Relaxed crystal structures

K2Li4Te3 (I4/mmm), relaxed in r2SCAN:
{"group": "I4/mmm", "cell": {"a": 4.742, "c": 22.158}, "sites": [["K", "4e", 0, 0, 0.1934], ["Li", "8g", 0, 0.5, 0.0714], ["Te", "2a", 0, 0, 0], ["Te", "4e", 0, 0, 0.3565]]}

KLi3Te2 (P4/nmm), relaxed in r2SCAN:
{"group": "P4/nmm", "origin": 1, "cell": {"a": 4.708, "c": 14.343}, "sites": [["Li", "2a", 0, 0, 0], ["Li", "4f", 0, 0, 0.2227], ["K", "2c", 0, 0.5, 0.4128], ["Te", "2c", 0, 0.5, 0.1118], ["Te", "2c", 0, 0.5, 0.6652]]}

K2BeTe2 (Ibam), relaxed in r2SCAN:
{"group": "Ibam", "cell": {"a": 7.188, "b": 13.868, "c": 6.642}, "sites": [["Be", "4a", 0, 0, 0.25], ["K", "8j", 0.1791, 0.3578, 0], ["Te", "8j", 0.1794, 0.1002, 0]]}

Rb2Li4Te3 (I4/mmm), relaxed in r2SCAN:
{"group": "I4/mmm", "cell": {"a": 4.821, "c": 22.711}, "sites": [["Rb", "4e", 0, 0, 0.1934], ["Li", "8g", 0, 0.5, 0.069], ["Te", "2a", 0, 0, 0], ["Te", "4e", 0, 0, 0.362]]}

K2Li4Te3 (P4/nmm), relaxed in r2SCAN:
{"group": "P4/nmm", "origin": 1, "cell": {"a": 4.748, "c": 22.105}, "sites": [["Li", "2a", 0, 0, 0], ["Li", "2b", 0, 0, 0.5], ["Li", "4f", 0, 0, 0.3563], ["K", "2c", 0, 0.5, 0.8795], ["K", "2c", 0, 0.5, 0.2343], ["Te", "2c", 0, 0.5, 0.0711], ["Te", "2c", 0, 0.5, 0.7159], ["Te", "2c", 0, 0.5, 0.4278]]}

K2Li4Te3 (Pnma), relaxed in r2SCAN:
{"group": "Pnma", "cell": {"a": 8.725, "b": 14.431, "c": 7.975}, "sites": [["Li", "4c", 0.1961, 0.25, 0.7081], ["K", "8d", -0.0055, 0.5914, 0.6471], ["Li", "4c", 0.1364, 0.25, 0.0634], ["Li", "8d", 0.1266, 0.5835, 0.075], ["Te", "4c", 0.3042, 0.25, 0.3891], ["Te", "8d", 0.3089, 0.5847, 0.3753]]}
